Relaxed crystal structures

ZnInAlSe4 (I-4), relaxed in r2SCAN+rVV10:
{"group": "I-4", "cell": {"a": 5.711, "c": 10.931}, "sites": [["Zn", "2a", 0, 0, 0], ["In", "2b", 0, 0, 0.5], ["Al", "2c", 0, 0.5, 0.25], ["Se", "8g", 0.2337, 0.2449, 0.8614]]}

HgInAlSe4 (I-4), relaxed in r2SCAN+rVV10:
{"group": "I-4", "cell": {"a": 5.915, "c": 10.937}, "sites": [["Hg", "2a", 0, 0, 0], ["In", "2b", 0, 0, 0.5], ["Al", "2c", 0, 0.5, 0.25], ["Se", "8g", 0.2474, 0.2422, 0.3542]]}

ZnInGaS4 (I-4), relaxed in r2SCAN+rVV10:
{"group": "I-4", "cell": {"a": 5.477, "c": 10.42}, "sites": [["Zn", "2a", 0, 0, 0], ["In", "2b", 0, 0, 0.5], ["Ga", "2c", 0, 0.5, 0.25], ["S", "8g", 0.2403, 0.2378, 0.1362]]}

HgInGaS4 (I-4), relaxed in r2SCAN:
{"group": "I-4", "cell": {"a": 5.773, "c": 10.445}, "sites": [["Hg", "2a", 0, 0, 0], ["In", "2b", 0, 0, 0.5], ["Ga", "2c", 0, 0.5, 0.25], ["S", "8g", 0.2364, 0.2505, 0.3583]]}

ZnInGaSe4 (I-4), relaxed in r2SCAN+rVV10:
{"group": "I-4", "cell": {"a": 5.701, "c": 10.974}, "sites": [["Zn", "2a", 0, 0, 0], ["In", "2b", 0, 0, 0.5], ["Ga", "2c", 0, 0.5, 0.25], ["Se", "8g", 0.231, 0.2473, 0.8617]]}

HgInGaSe4 (I-4), relaxed in r2SCAN+rVV10:
{"group": "I-4", "cell": {"a": 5.901, "c": 11.006}, "sites": [["Hg", "2a", 0, 0, 0], ["In", "2b", 0, 0, 0.5], ["Ga", "2c", 0, 0.5, 0.25], ["Se", "8g", 0.25, 0.2598, 0.8545]]}

HgInAlS4 (I-4), relaxed in r2SCAN+rVV10:
{"group": "I-4", "cell": {"a": 5.727, "c": 10.319}, "sites": [["Hg", "2a", 0, 0, 0], ["In", "2b", 0, 0, 0.5], ["Al", "2c", 0, 0.5, 0.25], ["S", "8g", 0.2372, 0.2499, 0.356]]}

CdInAlS4 (I-4), relaxed in r2SCAN+rVV10:
{"group": "I-4", "cell": {"a": 5.748, "c": 10.249}, "sites": [["Cd", "2a", 0, 0, 0], ["In", "2b", 0, 0, 0.5], ["Al", "2c", 0, 0.5, 0.25], ["S", "8g", 0.2368, 0.2531, 0.3576]]}
